Relaxed structures from a DFT study of Mo substituting for Ni at the Σ5 (310)[001] symmetric tilt grain boundary in CsCl-type NiAl

They can include metastable forms and reference structures, such as a clean host or a free molecule. Learned potentials proposed many of the starting structures, and made any amorphous part.

A periodic cell (Al84MoNi83), relaxed in r2SCAN with the first 24 atoms held:
168
Lattice="8.5913 0 0 0 9.056 0 0 0 26.1439" pbc="T T T"
Ni 0 1.01 0
Ni 2.864 1.01 0
Ni 5.728 1.01 0
Al 1.432 5.395 0
Al 4.296 5.395 0
Al 7.159 5.395 0
Ni 0 7.196 1.179
Ni 2.864 7.196 1.179
Ni 5.728 7.196 1.179
Al 1.432 2.71 1.275
Al 4.296 2.71 1.275
Al 7.159 2.71 1.275
Al 1.432 0.002 1.853
Al 4.296 0.002 1.853
Al 7.159 0.002 1.853
Al 1.432 0.002 24.291
Al 4.296 0.002 24.291
Al 7.159 0.002 24.291
Al 1.432 2.71 24.869
Al 4.296 2.71 24.869
Al 7.159 2.71 24.869
Ni 0 7.196 24.965
Ni 2.864 7.196 24.965
Ni 5.728 7.196 24.965
Ni 0 4.571 2
Ni 2.864 4.572 2.002
Ni 5.728 4.573 2.002
Al 1.432 6.338 2.911
Al 4.296 6.339 2.912
Al 7.16 6.338 2.911
Ni 0 1.766 2.96
Ni 2.864 1.768 2.96
Ni 5.727 1.768 2.961
Ni 0.001 8.168 3.735
Ni 2.863 8.169 3.735
Ni 5.73 8.169 3.736
Al 1.431 3.622 3.841
Al 4.296 3.623 3.84
Al 7.162 3.622 3.841
Al 1.432 0.888 4.722
Al 4.296 0.888 4.724
Al 7.161 0.888 4.723
Ni 0.002 5.432 4.717
Ni 2.862 5.435 4.724
Ni 5.731 5.436 4.724
Al 1.429 7.255 5.587
Al 4.296 7.257 5.582
Al 7.165 7.256 5.587
Ni 0.002 2.694 5.658
Ni 2.864 2.7 5.652
Ni 5.731 2.7 5.652
Al 1.428 4.521 6.531
Al 4.297 4.516 6.527
Al 7.167 4.521 6.531
Ni 2.861 9.049 6.508
Ni 5.734 9.049 6.508
Ni 0.002 9.052 6.513
Al 4.297 1.792 7.444
Ni 2.865 6.339 7.387
Ni 5.73 6.339 7.387
Ni 0.001 6.352 7.411
Al 1.438 1.787 7.451
Al 7.157 1.787 7.451
Ni 0.002 3.593 8.344
Ni 2.86 3.603 8.336
Ni 5.734 3.603 8.337
Al 1.435 8.158 8.312
Al 4.298 8.159 8.29
Al 7.162 8.157 8.312
Al 1.428 5.414 9.221
Al 4.298 5.395 9.212
Al 7.169 5.415 9.221
Ni 0.002 0.902 9.274
Ni 2.888 0.894 9.281
Ni 5.707 0.893 9.281
Ni 2.895 7.24 10.042
Ni 5.702 7.241 10.042
Ni 0.004 7.291 10.114
Al 1.442 2.7 10.153
Al 4.299 2.72 10.158
Al 7.154 2.7 10.153
Ni 0.003 4.438 11.073
Ni 2.848 4.482 11.088
Ni 5.749 4.483 11.087
Al 1.508 9.044 11.074
Al 7.089 9.043 11.074
Al 4.298 9.032 11.151
Al 1.442 6.362 11.795
Al 4.299 6.351 11.794
Al 7.155 6.362 11.795
Ni 0.002 1.778 11.88
Ni 2.881 1.831 11.891
Ni 5.716 1.83 11.891
Al 1.418 3.604 13.073
Al 4.3 3.648 13.073
Al 7.18 3.604 13.072
Ni 2.942 8.112 13.072
Ni 5.657 8.113 13.073
Mo 0.004 8.269 13.072
Ni 0.005 1.778 14.265
Ni 2.882 1.83 14.256
Ni 5.717 1.83 14.256
Al 1.443 6.362 14.351
Al 4.3 6.35 14.353
Al 7.157 6.362 14.351
Al 4.299 9.032 14.994
Ni 0.003 4.437 15.072
Ni 2.85 4.482 15.059
Ni 5.75 4.482 15.059
Al 1.509 9.044 15.073
Al 7.09 9.044 15.072
Al 1.444 2.7 15.993
Al 4.3 2.72 15.989
Al 7.155 2.699 15.993
Ni 0.004 7.29 16.032
Ni 2.895 7.239 16.105
Ni 5.704 7.239 16.105
Ni 0.004 0.902 16.873
Ni 2.89 0.894 16.865
Ni 5.708 0.893 16.865
Al 1.429 5.414 16.924
Al 4.299 5.395 16.933
Al 7.17 5.414 16.924
Ni 0.003 3.594 17.802
Ni 2.862 3.604 17.81
Ni 5.736 3.604 17.81
Al 1.435 8.157 17.833
Al 7.163 8.157 17.833
Al 4.298 8.158 17.855
Al 1.439 1.787 18.694
Al 4.298 1.792 18.701
Al 7.158 1.787 18.694
Ni 0.002 6.352 18.734
Ni 2.865 6.338 18.759
Ni 5.731 6.339 18.758
Al 1.428 4.522 19.615
Al 4.298 4.517 19.619
Al 7.167 4.521 19.615
Ni 2.861 9.049 19.638
Ni 5.734 9.049 19.637
Ni 0.002 9.052 19.632
Ni 0.002 2.695 20.486
Ni 2.864 2.7 20.492
Ni 5.731 2.7 20.492
Al 1.429 7.255 20.558
Al 4.297 7.257 20.563
Al 7.165 7.255 20.558
Al 1.432 0.888 21.422
Al 4.297 0.889 21.421
Al 7.161 0.888 21.422
Ni 0.002 5.433 21.428
Ni 2.862 5.435 21.419
Ni 5.731 5.436 21.42
Al 1.432 3.622 22.303
Al 4.297 3.624 22.305
Al 7.162 3.622 22.303
Ni 0.001 8.168 22.409
Ni 2.863 8.17 22.409
Ni 5.73 8.17 22.409
Ni 0 1.768 23.183
Ni 2.864 1.769 23.183
Ni 5.728 1.769 23.183
Al 1.432 6.338 23.234
Al 4.296 6.339 23.232
Al 7.16 6.338 23.233
Ni 0.001 4.572 24.145
Ni 2.864 4.572 24.142
Ni 5.728 4.572 24.142

A periodic cell (Al84MoNi83), relaxed in r2SCAN with the first 24 atoms held:
168
Lattice="8.5913 0 0 0 9.056 0 0 0 26.1439" pbc="T T T"
Ni 0 1.01 0
Ni 2.864 1.01 0
Ni 5.728 1.01 0
Al 1.432 5.395 0
Al 4.296 5.395 0
Al 7.159 5.395 0
Ni 0 7.196 1.179
Ni 2.864 7.196 1.179
Ni 5.728 7.196 1.179
Al 1.432 2.71 1.275
Al 4.296 2.71 1.275
Al 7.159 2.71 1.275
Al 1.432 0.002 1.853
Al 4.296 0.002 1.853
Al 7.159 0.002 1.853
Al 1.432 0.002 24.291
Al 4.296 0.002 24.291
Al 7.159 0.002 24.291
Al 1.432 2.71 24.869
Al 4.296 2.71 24.869
Al 7.159 2.71 24.869
Ni 0 7.196 24.965
Ni 2.864 7.196 24.965
Ni 5.728 7.196 24.965
Ni 0 4.562 2.004
Ni 2.864 4.561 2.006
Ni 5.728 4.562 2.006
Al 1.432 6.321 2.907
Al 4.296 6.321 2.907
Al 7.16 6.321 2.908
Ni 0 1.751 2.958
Ni 2.863 1.752 2.96
Ni 5.728 1.751 2.96
Ni 0.001 8.146 3.73
Ni 2.864 8.147 3.73
Ni 5.729 8.147 3.731
Al 1.433 3.595 3.841
Al 4.296 3.594 3.844
Al 7.161 3.595 3.842
Al 1.43 0.853 4.719
Al 4.296 0.856 4.717
Al 7.162 0.854 4.719
Ni 0.002 5.398 4.719
Ni 2.865 5.4 4.721
Ni 5.729 5.4 4.72
Al 1.431 7.216 5.574
Al 4.297 7.215 5.571
Al 7.163 7.216 5.574
Ni 2.861 2.649 5.657
Ni 5.734 2.648 5.656
Ni 0.002 2.65 5.655
Al 1.433 4.461 6.525
Al 4.298 4.456 6.529
Al 7.161 4.461 6.525
Ni 0.001 9 6.513
Ni 2.866 8.999 6.498
Ni 5.73 8.998 6.498
Al 4.298 1.729 7.44
Ni 0.002 6.28 7.371
Ni 2.864 6.281 7.365
Ni 5.732 6.282 7.365
Al 1.431 1.719 7.453
Al 7.165 1.719 7.453
Ni 0.002 3.524 8.338
Ni 2.852 3.517 8.349
Al 1.434 8.08 8.295
Al 4.298 8.085 8.28
Al 7.163 8.08 8.295
Ni 5.744 3.516 8.35
Al 1.437 5.334 9.196
Al 4.299 5.34 9.183
Al 7.16 5.335 9.196
Ni 0.003 0.791 9.283
Ni 2.879 0.807 9.267
Ni 5.717 0.806 9.268
Ni 2.885 7.187 10.043
Ni 5.713 7.188 10.043
Al 4.299 2.627 10.137
Ni 0.004 7.14 10.058
Al 1.426 2.603 10.172
Al 7.172 2.601 10.174
Ni 2.884 4.407 11.036
Ni 5.715 4.407 11.037
Ni 0.002 4.368 11.061
Al 1.479 8.912 11.095
Al 7.12 8.914 11.097
Al 4.299 8.965 11.144
Al 1.457 6.25 11.77
Al 4.299 6.28 11.775
Al 7.142 6.251 11.77
Ni 2.895 1.756 11.89
Ni 5.702 1.756 11.891
Mo 0.008 1.629 12.254
Ni 0.005 7.92 12.92
Ni 2.869 8.054 13.031
Ni 5.73 8.053 13.031
Al 4.3 3.633 13.073
Al 1.477 3.725 13.097
Al 7.123 3.724 13.096
Ni 2.82 1.962 14.271
Ni 5.779 1.962 14.272
Al 1.415 6.396 14.325
Al 4.3 6.422 14.321
Al 7.186 6.396 14.325
Ni 0.002 2.104 14.505
Al 1.387 0.086 14.813
Al 4.299 0.095 14.848
Al 7.211 0.086 14.812
Ni 2.879 4.582 15.091
Ni 5.72 4.583 15.091
Ni 0.004 4.556 15.174
Al 4.299 2.782 15.99
Ni 0.004 7.373 16.027
Ni 2.849 7.382 15.976
Ni 5.75 7.383 15.976
Al 1.516 2.823 16.098
Al 7.082 2.824 16.099
Ni 2.866 0.913 16.777
Ni 5.731 0.913 16.778
Ni 0.003 0.959 16.842
Al 1.448 5.525 16.936
Al 4.299 5.534 16.917
Al 7.149 5.525 16.936
Ni 0.003 3.685 17.822
Ni 2.906 3.715 17.846
Ni 5.69 3.714 17.846
Al 1.437 8.223 17.797
Al 4.298 8.213 17.781
Al 7.16 8.223 17.797
Al 4.298 1.831 18.648
Al 1.449 1.843 18.673
Al 7.147 1.843 18.674
Ni 0.003 6.412 18.749
Ni 2.871 6.422 18.757
Ni 5.724 6.422 18.757
Ni 2.872 0.038 19.595
Ni 5.723 0.038 19.594
Ni 0.002 0.052 19.591
Al 1.437 4.583 19.622
Al 4.297 4.596 19.646
Al 7.158 4.583 19.622
Ni 0.002 2.742 20.464
Ni 2.873 2.737 20.47
Ni 5.721 2.737 20.47
Al 1.432 7.31 20.554
Al 4.297 7.309 20.561
Al 7.162 7.309 20.554
Al 1.434 0.923 21.399
Al 4.297 0.92 21.401
Al 7.159 0.923 21.399
Ni 0.001 5.476 21.422
Ni 2.861 5.481 21.438
Ni 5.732 5.481 21.438
Al 1.433 3.644 22.296
Al 4.296 3.646 22.301
Al 7.16 3.644 22.296
Ni 0 8.2 22.404
Ni 2.863 8.196 22.41
Ni 5.729 8.196 22.41
Ni 0 1.782 23.174
Ni 2.863 1.782 23.173
Ni 5.729 1.782 23.172
Al 1.429 6.358 23.233
Al 4.296 6.358 23.236
Al 7.163 6.358 23.233
Ni 0 4.578 24.14
Ni 2.863 4.581 24.141
Ni 5.728 4.581 24.14

A periodic cell (Al84MoNi83), relaxed in r2SCAN with the first 24 atoms held:
168
Lattice="8.5913 0 0 0 9.056 0 0 0 26.1439" pbc="T T T"
Ni 0 1.01 0
Ni 2.864 1.01 0
Ni 5.728 1.01 0
Al 1.432 5.395 0
Al 4.296 5.395 0
Al 7.159 5.395 0
Ni 0 7.196 1.179
Ni 2.864 7.196 1.179
Ni 5.728 7.196 1.179
Al 1.432 2.71 1.275
Al 4.296 2.71 1.275
Al 7.159 2.71 1.275
Al 1.432 0.002 1.853
Al 4.296 0.002 1.853
Al 7.159 0.002 1.853
Al 1.432 0.002 24.291
Al 4.296 0.002 24.291
Al 7.159 0.002 24.291
Al 1.432 2.71 24.869
Al 4.296 2.71 24.869
Al 7.159 2.71 24.869
Ni 0 7.196 24.965
Ni 2.864 7.196 24.965
Ni 5.728 7.196 24.965
Ni 0 4.575 2.005
Ni 2.864 4.574 2.007
Ni 5.728 4.574 2.008
Al 1.434 6.345 2.915
Al 4.296 6.346 2.919
Al 7.158 6.345 2.915
Ni 0 1.771 2.957
Ni 2.864 1.778 2.964
Ni 5.727 1.778 2.964
Ni 0.001 8.18 3.737
Ni 2.865 8.183 3.736
Ni 5.729 8.183 3.736
Al 1.43 3.632 3.849
Al 7.163 3.633 3.849
Al 4.296 3.633 3.85
Al 1.428 0.91 4.726
Al 4.296 0.906 4.731
Al 7.165 0.91 4.727
Ni 2.861 5.449 4.735
Ni 5.732 5.449 4.735
Ni 0.002 5.451 4.726
Al 1.433 7.277 5.589
Al 4.297 7.279 5.592
Al 7.16 7.277 5.589
Ni 0.001 2.722 5.685
Ni 2.86 2.716 5.669
Ni 5.736 2.717 5.67
Ni 0.002 0.016 6.513
Ni 2.846 0.027 6.508
Ni 5.749 0.028 6.508
Al 1.427 4.543 6.548
Al 4.297 4.545 6.535
Al 7.168 4.543 6.549
Ni 0.002 6.38 7.4
Ni 2.855 6.367 7.409
Ni 5.741 6.365 7.409
Al 1.424 1.813 7.484
Al 4.298 1.811 7.459
Al 7.172 1.814 7.485
Ni 2.867 3.625 8.338
Ni 5.728 3.626 8.337
Al 1.428 8.193 8.318
Al 4.299 8.218 8.261
Al 7.169 8.194 8.318
Ni 0.003 3.648 8.396
Al 4.299 5.451 9.225
Ni 0.003 0.878 9.343
Ni 2.869 0.929 9.323
Ni 5.727 0.929 9.323
Al 1.447 5.463 9.259
Al 7.15 5.462 9.26
Ni 2.929 7.371 10.024
Ni 5.67 7.372 10.025
Al 4.299 2.733 10.144
Ni 0.003 7.334 10.125
Al 1.44 2.731 10.189
Al 7.158 2.731 10.189
Ni 2.939 4.487 11.119
Ni 5.659 4.487 11.119
Al 1.459 0.047 11.206
Al 4.299 0.024 11.216
Al 7.139 0.047 11.206
Mo 0.004 4.595 11.333
Al 4.299 6.41 11.783
Al 1.585 6.505 11.767
Al 7.014 6.505 11.767
Ni 2.904 1.864 11.905
Ni 5.693 1.864 11.906
Ni 0.004 1.819 11.955
Al 4.3 3.64 13.139
Ni 0.004 8.082 13.055
Ni 2.886 8.079 13.122
Ni 5.712 8.079 13.121
Al 1.523 3.551 13.19
Al 7.077 3.551 13.19
Ni 0.004 1.783 14.287
Ni 2.887 1.777 14.282
Ni 5.713 1.777 14.283
Al 1.442 6.292 14.309
Al 4.3 6.303 14.34
Al 7.158 6.292 14.309
Ni 0.004 4.462 15.032
Al 1.433 8.999 14.966
Al 4.3 8.992 15.004
Al 7.166 8.999 14.966
Ni 2.882 4.454 15.138
Ni 5.717 4.454 15.138
Al 1.433 2.676 16.002
Al 4.3 2.664 16.02
Al 7.166 2.676 16.002
Ni 0.004 7.224 16.02
Ni 2.86 7.223 16.054
Ni 5.739 7.223 16.054
Ni 0.004 0.84 16.836
Ni 2.859 0.839 16.841
Ni 5.74 0.839 16.841
Al 1.424 5.39 16.927
Al 7.174 5.39 16.927
Al 4.299 5.401 16.953
Ni 0.003 3.577 17.825
Ni 2.859 3.584 17.814
Ni 5.738 3.584 17.814
Al 1.427 8.119 17.815
Al 4.299 8.124 17.82
Al 7.171 8.119 17.815
Al 1.431 1.757 18.679
Al 4.298 1.758 18.679
Al 7.165 1.757 18.679
Ni 0.002 6.316 18.756
Ni 2.862 6.327 18.76
Ni 5.734 6.327 18.76
Al 1.433 4.501 19.622
Al 4.298 4.502 19.62
Al 7.163 4.501 19.622
Ni 0.002 9.024 19.617
Ni 2.862 9.024 19.609
Ni 5.733 9.024 19.609
Ni 0.002 2.675 20.486
Ni 2.864 2.677 20.472
Ni 5.731 2.677 20.472
Al 1.432 7.244 20.56
Al 4.297 7.246 20.559
Al 7.163 7.244 20.56
Al 1.435 0.872 21.411
Al 4.296 0.873 21.407
Al 7.159 0.872 21.411
Ni 0.001 5.424 21.426
Ni 2.866 5.426 21.425
Ni 5.728 5.427 21.425
Al 1.435 3.61 22.299
Al 4.297 3.609 22.295
Al 7.159 3.61 22.299
Ni 0.001 8.162 22.409
Ni 2.865 8.162 22.409
Ni 5.727 8.162 22.409
Ni 0 1.762 23.174
Ni 2.865 1.76 23.177
Ni 5.726 1.76 23.176
Al 1.433 6.334 23.234
Al 4.296 6.333 23.235
Al 7.16 6.334 23.234
Ni 0 4.568 24.138
Ni 2.865 4.567 24.139
Ni 5.728 4.567 24.139

A periodic cell (Al84MoNi83), relaxed in r2SCAN with the first 24 atoms held:
168
Lattice="8.5913 0 0 0 9.056 0 0 0 26.1439" pbc="T T T"
Ni 0 1.01 0
Ni 2.864 1.01 0
Ni 5.728 1.01 0
Al 1.432 5.395 0
Al 4.296 5.395 0
Al 7.159 5.395 0
Ni 0 7.196 1.179
Ni 2.864 7.196 1.179
Ni 5.728 7.196 1.179
Al 1.432 2.71 1.275
Al 4.296 2.71 1.275
Al 7.159 2.71 1.275
Al 1.432 0.002 1.853
Al 4.296 0.002 1.853
Al 7.159 0.002 1.853
Al 1.432 0.002 24.291
Al 4.296 0.002 24.291
Al 7.159 0.002 24.291
Al 1.432 2.71 24.869
Al 4.296 2.71 24.869
Al 7.159 2.71 24.869
Ni 0 7.196 24.965
Ni 2.864 7.196 24.965
Ni 5.728 7.196 24.965
Ni 0 4.57 2.011
Ni 2.864 4.571 2.007
Ni 5.729 4.572 2.007
Al 1.43 6.341 2.912
Al 4.296 6.341 2.907
Al 7.162 6.341 2.913
Ni 0 1.773 2.963
Ni 2.863 1.773 2.957
Ni 5.728 1.772 2.958
Ni 0.001 8.181 3.73
Ni 2.862 8.177 3.726
Ni 5.731 8.176 3.727
Al 1.432 3.626 3.849
Al 4.297 3.621 3.845
Al 7.161 3.626 3.85
Al 1.436 0.899 4.722
Al 4.296 0.901 4.72
Al 7.157 0.898 4.723
Ni 0.001 5.448 4.746
Ni 2.87 5.439 4.716
Ni 5.724 5.441 4.717
Al 1.437 7.271 5.576
Al 4.296 7.274 5.564
Al 7.158 7.271 5.577
Ni 0.002 2.694 5.665
Ni 2.865 2.699 5.669
Ni 5.73 2.699 5.67
Ni 0.001 0.025 6.502
Ni 2.874 0.008 6.505
Ni 5.72 0.007 6.506
Al 1.434 4.525 6.532
Al 4.297 4.517 6.522
Al 7.161 4.526 6.532
Ni 0.002 6.359 7.382
Ni 2.891 6.352 7.362
Ni 5.702 6.353 7.362
Al 1.446 1.798 7.475
Al 4.298 1.792 7.484
Al 7.148 1.797 7.474
Ni 0.001 3.586 8.342
Ni 2.872 3.636 8.345
Ni 5.723 3.637 8.344
Al 1.481 8.185 8.269
Al 4.298 8.182 8.313
Al 7.116 8.184 8.269
Al 1.461 5.433 9.226
Al 7.136 5.433 9.226
Al 4.298 5.452 9.23
Ni 0.001 0.943 9.329
Ni 2.857 0.88 9.371
Ni 5.738 0.88 9.372
Al 4.298 2.715 10.132
Ni 2.925 7.33 10.121
Ni 5.672 7.329 10.121
Al 1.447 2.747 10.156
Al 7.149 2.747 10.155
Mo 0.003 7.36 10.15
Ni 0.003 4.513 11.084
Ni 2.906 4.472 11.09
Ni 5.691 4.473 11.091
Al 4.298 0.024 11.301
Al 1.47 0.068 11.373
Al 7.127 0.067 11.373
Al 4.298 6.354 11.836
Ni 2.886 1.919 11.898
Ni 5.71 1.919 11.897
Ni 0.001 1.982 11.893
Al 1.516 6.327 11.858
Al 7.082 6.327 11.858
Al 1.446 3.657 13.107
Al 4.3 3.656 13.121
Al 7.153 3.658 13.107
Ni 0.004 7.97 13.129
Ni 2.903 8.023 13.185
Ni 5.694 8.024 13.185
Ni 0.004 1.807 14.26
Ni 2.866 1.794 14.26
Ni 5.733 1.794 14.26
Al 1.452 6.298 14.398
Al 4.3 6.292 14.395
Al 7.148 6.297 14.398
Al 1.429 9.01 14.976
Al 4.299 9.016 15.013
Al 7.169 9.009 14.975
Ni 0.004 4.443 15.096
Ni 2.876 4.429 15.128
Ni 5.723 4.429 15.128
Al 1.431 2.669 16
Al 4.299 2.658 16.007
Al 7.168 2.669 15.999
Ni 0.004 7.25 16.053
Ni 2.873 7.246 16.09
Ni 5.726 7.247 16.09
Ni 0.003 0.849 16.843
Ni 2.857 0.85 16.848
Ni 5.742 0.849 16.848
Al 1.432 5.395 16.955
Al 4.299 5.392 16.963
Al 7.165 5.395 16.955
Ni 0.003 3.577 17.819
Ni 2.863 3.571 17.814
Ni 5.734 3.571 17.814
Al 1.428 8.128 17.839
Al 4.299 8.135 17.847
Al 7.169 8.128 17.838
Al 1.431 1.759 18.689
Al 4.298 1.758 18.686
Al 7.165 1.759 18.689
Ni 0.002 6.322 18.784
Ni 2.863 6.329 18.776
Ni 5.733 6.329 18.776
Al 1.434 4.499 19.625
Al 4.298 4.499 19.622
Al 7.161 4.499 19.625
Ni 0.002 9.028 19.636
Ni 2.863 9.032 19.634
Ni 5.732 9.032 19.634
Ni 0.002 2.677 20.486
Ni 2.865 2.677 20.481
Ni 5.729 2.677 20.48
Al 1.433 7.245 20.572
Al 4.297 7.247 20.57
Al 7.161 7.245 20.572
Al 1.433 0.876 21.422
Al 4.296 0.876 21.421
Al 7.16 0.876 21.422
Ni 0.001 5.422 21.432
Ni 2.865 5.424 21.427
Ni 5.729 5.424 21.427
Al 1.434 3.611 22.302
Al 4.296 3.61 22.3
Al 7.159 3.611 22.302
Ni 0.001 8.163 22.414
Ni 2.865 8.163 22.415
Ni 5.728 8.163 22.415
Ni 0 1.764 23.182
Ni 2.864 1.762 23.183
Ni 5.727 1.762 23.182
Al 1.433 6.333 23.238
Al 4.296 6.333 23.237
Al 7.159 6.333 23.238
Ni 0 4.569 24.139
Ni 2.865 4.568 24.14
Ni 5.727 4.567 24.139

A slab (Al84MoNi83, net moment 1.6 μB), relaxed in r2SCAN with the first 24 atoms held:
168
Lattice="8.5913 0 0 0 9.056 0 0 0 38.56" pbc="T T F"
Al 1.433 8.987 15.665
Al 4.297 8.987 15.665
Al 7.16 8.987 15.665
Al 1.433 2.622 16.239
Al 4.297 2.622 16.239
Al 7.16 2.622 16.239
Ni 0.001 7.125 16.329
Ni 2.865 7.125 16.329
Ni 5.728 7.125 16.329
Ni 0.001 0.925 17.533
Ni 2.865 0.925 17.533
Ni 5.728 0.925 17.533
Al 1.433 5.325 17.505
Al 4.297 5.325 17.505
Al 7.16 5.325 17.505
Ni 0.001 7.131 18.692
Ni 2.865 7.131 18.692
Ni 5.728 7.131 18.692
Al 1.433 2.632 18.786
Al 4.297 2.632 18.786
Al 7.16 2.632 18.786
Al 1.433 8.985 19.389
Al 4.297 8.985 19.389
Al 7.16 8.985 19.389
Al 1.547 8.768 6.42
Al 4.298 8.812 6.424
Al 7.049 8.767 6.42
Ni 0.001 4.625 6.621
Ni 2.915 4.638 6.608
Ni 5.681 4.638 6.608
Al 1.521 2.797 7.177
Al 4.298 2.759 7.2
Al 7.074 2.797 7.176
Ni 0.002 7.096 7.335
Ni 2.913 7.094 7.364
Ni 5.682 7.095 7.365
Mo 0.002 0.91 8.005
Ni 2.953 0.889 8.127
Ni 5.642 0.888 8.127
Al 1.448 5.376 8.317
Al 7.146 5.376 8.318
Al 4.298 5.364 8.371
Al 1.458 8.065 9.118
Al 7.138 8.065 9.12
Ni 2.889 3.52 9.22
Ni 5.707 3.519 9.219
Ni 0.001 3.555 9.195
Al 4.298 8.077 9.156
Al 1.459 1.713 10.021
Al 4.297 1.695 10.041
Al 7.137 1.713 10.021
Ni 0.002 6.243 10.128
Ni 2.857 6.298 10.145
Ni 5.738 6.298 10.145
Ni 0.003 8.968 10.905
Al 1.441 4.442 10.988
Al 4.298 4.45 11.004
Al 7.154 4.442 10.988
Ni 2.873 8.947 11.005
Ni 5.722 8.947 11.006
Ni 2.859 2.598 11.845
Ni 5.736 2.598 11.845
Ni 0.003 2.622 11.856
Al 1.419 7.184 11.926
Al 4.297 7.174 11.938
Al 7.176 7.185 11.926
Al 1.421 0.804 12.762
Al 4.297 0.807 12.783
Al 7.173 0.804 12.762
Ni 0.001 5.352 12.8
Ni 2.857 5.363 12.799
Ni 5.737 5.362 12.799
Al 1.436 3.542 13.668
Al 4.297 3.543 13.665
Al 7.158 3.542 13.668
Ni 0.001 8.102 13.771
Ni 2.861 8.098 13.772
Ni 5.734 8.098 13.772
Ni 0.001 1.694 14.536
Ni 2.859 1.692 14.528
Ni 5.735 1.692 14.528
Al 1.43 6.263 14.604
Al 4.297 6.261 14.604
Al 7.163 6.262 14.603
Ni 0.001 4.485 15.507
Ni 2.865 4.49 15.508
Ni 5.729 4.49 15.508
Ni 0.001 4.506 19.499
Ni 2.866 4.506 19.5
Ni 5.729 4.507 19.5
Al 1.433 6.271 20.427
Al 4.297 6.271 20.427
Al 7.161 6.271 20.427
Ni 0.001 1.698 20.487
Ni 2.865 1.699 20.488
Ni 5.728 1.699 20.488
Al 1.433 3.563 21.345
Al 4.297 3.563 21.346
Al 7.161 3.563 21.345
Ni 0.002 8.091 21.276
Ni 2.866 8.091 21.275
Ni 5.729 8.091 21.276
Ni 0.002 5.371 22.235
Ni 2.866 5.371 22.235
Ni 5.729 5.371 22.235
Al 1.433 0.814 22.254
Al 4.297 0.814 22.255
Al 7.161 0.814 22.254
Ni 0.002 2.645 23.15
Ni 2.866 2.644 23.149
Ni 5.73 2.645 23.149
Al 1.434 7.181 23.131
Al 4.298 7.181 23.131
Al 7.162 7.181 23.131
Al 1.434 4.464 24.048
Al 4.298 4.463 24.049
Al 7.162 4.464 24.048
Ni 0.003 8.976 24.059
Ni 2.866 8.975 24.059
Ni 5.73 8.975 24.059
Al 1.435 1.743 24.945
Al 4.299 1.743 24.945
Al 7.162 1.743 24.945
Ni 0.003 6.265 24.962
Ni 2.867 6.265 24.961
Ni 5.73 6.265 24.961
Ni 0.003 3.556 25.851
Ni 2.867 3.556 25.851
Ni 5.731 3.556 25.851
Al 1.435 8.072 25.861
Al 4.299 8.072 25.861
Al 7.163 8.072 25.861
Ni 0.003 0.859 26.746
Ni 2.867 0.859 26.746
Ni 5.731 0.859 26.746
Al 1.435 5.348 26.796
Al 4.299 5.348 26.796
Al 7.163 5.348 26.796
Al 1.436 2.677 27.666
Al 4.3 2.677 27.666
Al 7.163 2.677 27.666
Ni 0.004 7.143 27.661
Ni 2.867 7.143 27.661
Ni 5.731 7.143 27.661
Al 1.436 8.983 28.52
Al 4.299 8.983 28.52
Al 7.163 8.983 28.52
Ni 0.004 4.467 28.676
Ni 2.868 4.467 28.676
Ni 5.731 4.467 28.676
Ni 0.004 1.724 29.398
Ni 2.867 1.724 29.398
Ni 5.731 1.724 29.398
Al 1.436 6.289 29.569
Al 4.3 6.289 29.569
Al 7.163 6.289 29.569
Ni 0.004 8.129 30.23
Ni 2.867 8.129 30.23
Ni 5.731 8.129 30.23
Al 1.436 3.507 30.442
Al 4.3 3.507 30.442
Al 7.163 3.507 30.442
Al 1.436 0.707 31.291
Al 4.3 0.707 31.291
Al 7.164 0.707 31.291
Ni 0.004 2.458 32.029
Ni 2.868 2.457 32.029
Ni 5.731 2.457 32.029
